Relaxed structures: Fm-3m GdSb(100) on I41/amd YVO4(110)

5 cells of GdSb(100) on 3 of YVO4(110), with [001] along [001]; the film is strained by +0.9% and −3.2% in the plane and +0.5% along its normal. The learned potential PET-MAD placed the film on the substrate, for up to three pairs of terminations. DFT then relaxed up to 6 Å on each side of the interface, with the rest of the substrate held and the rest of the film rigid, and the same atoms of each slab alone.

The interface (20 Gd, 96 O, 20 Sb, 24 V and 24 Y atoms), relaxed in r2SCAN+rVV10:
184
Lattice="3.3322 5.3275 0 -14.4424 5.3275 0 0 0 44.8" pbc="T T F"
O -1.31 1.211 6.77
O -7.198 4.115 6.762
O -1.273 4.115 6.762
O -9.827 6.539 6.77
O -3.902 6.539 6.77
O -9.791 9.442 6.762
V -7.222 2.665 7.633
V -1.297 2.665 7.633
V -9.815 7.992 7.633
Y -11.483 5.328 7.862
Y -5.558 5.328 7.862
Y 0.367 5.328 7.862
O -2.73 2.297 8.584
O -5.796 3.033 8.594
O 0.129 3.033 8.594
O -11.248 7.624 8.584
O -5.323 7.624 8.584
O -8.389 8.361 8.594
O -9.903 4.912 9.36
O -3.978 4.912 9.36
O 1.947 4.912 9.36
O -13.063 5.749 9.354
O -7.138 5.749 9.354
O -1.214 5.749 9.354
Y -4.259 2.664 10.218
Y 1.666 2.664 10.218
Y -6.851 7.992 10.218
V 0 0.001 10.271
V -8.518 5.328 10.271
V -2.593 5.328 10.271
O -0.196 1.411 11.192
O -8.316 3.914 11.186
O -2.392 3.914 11.186
O -8.714 6.738 11.192
O -2.789 6.738 11.192
O -10.909 9.241 11.186
O -3.16 1.415 11.839
O -5.356 3.912 11.841
O 0.569 3.912 11.841
O -11.678 6.742 11.839
O -5.753 6.742 11.839
O -7.948 9.239 11.841
Y -7.221 2.664 12.771
Y -1.296 2.664 12.771
V -11.48 5.327 12.771
V -5.555 5.327 12.771
V 0.37 5.327 12.771
Y -9.814 7.991 12.771
O -12.848 4.892 13.7
O -6.923 4.892 13.7
O -0.998 4.892 13.7
O -10.112 5.763 13.7
O -4.187 5.763 13.7
O 1.738 5.763 13.7
O -5.627 2.228 14.354
O 0.298 2.228 14.354
O -2.891 3.099 14.354
O -8.219 7.556 14.354
O -11.409 8.427 14.354
O -5.484 8.427 14.354
Y 0 0 15.283
V -4.259 2.664 15.283
V 1.666 2.664 15.283
Y -8.518 5.327 15.283
Y -2.593 5.327 15.283
V -6.851 7.991 15.283
O -10.391 4.084 16.212
O -4.466 4.084 16.212
O 1.459 4.084 16.212
O -12.569 6.571 16.212
O -6.644 6.571 16.212
O -0.72 6.571 16.212
O -1.089 1.244 16.866
O -7.428 4.084 16.866
O -1.503 4.084 16.866
O -9.607 6.571 16.866
O -3.682 6.571 16.866
O -10.021 9.411 16.866
V -7.221 2.664 17.795
V -1.296 2.664 17.795
Y -11.48 5.327 17.795
Y -5.555 5.327 17.795
Y 0.37 5.327 17.795
V -9.814 7.991 17.795
O -2.664 2.228 18.723
O -5.854 3.099 18.723
O 0.071 3.099 18.723
O -11.182 7.556 18.723
O -5.257 7.556 18.723
O -8.446 8.427 18.723
O -9.885 4.892 19.377
O -3.96 4.892 19.377
O 1.964 4.892 19.377
O -13.075 5.763 19.377
O -7.15 5.763 19.377
O -1.225 5.763 19.377
V 0 0 20.306
Y -4.259 2.664 20.306
Y 1.666 2.664 20.306
V -8.518 5.327 20.306
V -2.593 5.327 20.306
Y -6.851 7.991 20.306
O -8.328 3.903 21.223
O -8.706 6.752 21.223
O -2.824 6.763 21.193
O -10.878 9.219 21.192
O -0.198 1.4 21.289
O -2.394 3.927 21.288
O -5.413 3.948 21.828
O -11.62 6.705 21.826
O -5.846 6.76 21.904
O -7.855 9.221 21.905
O -3.18 1.408 22
O 0.588 3.919 22.001
V -11.397 5.332 22.789
V -5.637 5.322 22.789
Y -9.735 8.004 22.77
Y -3.968 7.978 22.77
Y -1.296 2.664 22.944
V 0.37 5.328 22.935
O -12.807 4.864 23.65
O -7.006 4.858 23.714
O -10.028 5.797 23.715
O -4.229 5.789 23.653
O -1.003 4.864 23.875
O 1.743 5.793 23.876
O -5.565 2.107 24.079
O -11.475 8.55 24.071
O -8.218 7.599 24.544
O -5.486 8.384 24.54
O 0.27 2.312 24.69
O -2.864 3.018 24.684
Y -2.781 5.289 25.214
Y -14.252 5.366 25.212
V -4.499 2.703 25.266
Y -8.517 5.327 25.305
V -12.532 7.952 25.263
V -6.85 7.99 25.502
O -4.908 4.226 25.731
O -12.123 6.427 25.719
O -10.344 4.228 26.274
O -6.681 6.423 26.267
O 2.346 3.85 26.465
O -1.588 6.798 26.464
Sb -7.939 3.292 28.435
Sb -9.067 7.342 28.44
Gd -10.695 4.684 28.468
Gd -6.307 5.951 28.454
Sb -3.673 4.396 28.561
Sb -13.328 6.242 28.56
Sb 0.386 5.321 28.701
Gd -2.036 7.036 28.66
Gd -11.635 8.93 28.658
Gd -1.279 2.656 28.864
Gd -8.036 3.229 31.628
Gd -8.966 7.407 31.629
Gd -3.807 4.332 31.717
Sb -10.634 4.74 31.707
Sb -6.368 5.896 31.702
Gd -13.194 6.306 31.717
Sb -1.279 2.656 31.841
Gd 0.387 5.319 31.753
Sb -2.135 6.992 31.81
Sb -11.534 8.974 31.809
Sb -8.057 3.187 34.812
Sb -3.836 4.253 34.812
Sb 0.386 5.318 34.812
Sb -13.168 6.384 34.812
Sb -8.946 7.449 34.812
Gd -1.279 2.656 34.896
Gd -10.61 4.787 34.896
Gd -6.389 5.853 34.896
Gd -2.168 6.918 34.896
Gd -11.5 9.049 34.896
Gd -8.061 3.189 37.804
Gd -3.839 4.255 37.804
Gd 0.382 5.32 37.804
Gd -13.171 6.385 37.804
Gd -8.95 7.451 37.804
Sb -1.282 2.656 38.069
Sb -10.614 4.787 38.069
Sb -6.393 5.852 38.069
Sb -2.171 6.918 38.069
Sb -11.503 9.049 38.069

The strained slab of Fm-3m GdSb(100) alone (20 Gd and 20 Sb atoms), relaxed in r2SCAN+rVV10:
40
Lattice="3.3322 5.3275 0 -14.4424 5.3275 0 0 0 23.04" pbc="T T F"
Sb -8.047 3.185 6.735
Sb -3.825 4.25 6.735
Sb 0.396 5.316 6.735
Sb -13.157 6.381 6.735
Sb -8.936 7.447 6.735
Gd -1.27 2.652 6.967
Gd -10.602 4.783 6.967
Gd -6.38 5.848 6.967
Gd -2.159 6.914 6.967
Gd -11.491 9.045 6.967
Gd -8.046 3.184 9.915
Gd -3.825 4.25 9.915
Gd 0.396 5.315 9.915
Gd -13.157 6.381 9.915
Gd -8.936 7.446 9.915
Sb -1.27 2.652 9.996
Sb -10.601 4.783 9.996
Sb -6.38 5.848 9.996
Sb -2.159 6.913 9.996
Sb -11.491 9.045 9.996
Sb -8.046 3.183 13.025
Sb -3.825 4.248 13.025
Sb 0.396 5.314 13.025
Sb -13.157 6.379 13.025
Sb -8.935 7.445 13.025
Gd -1.268 2.651 13.109
Gd -10.6 4.782 13.109
Gd -6.378 5.848 13.109
Gd -2.157 6.913 13.109
Gd -11.489 9.044 13.109
Gd -8.05 3.184 16.017
Gd -3.828 4.25 16.017
Gd 0.393 5.315 16.017
Gd -13.16 6.381 16.017
Gd -8.939 7.446 16.017
Sb -1.271 2.651 16.282
Sb -10.603 4.782 16.282
Sb -6.382 5.848 16.282
Sb -2.16 6.913 16.282
Sb -11.492 9.044 16.282
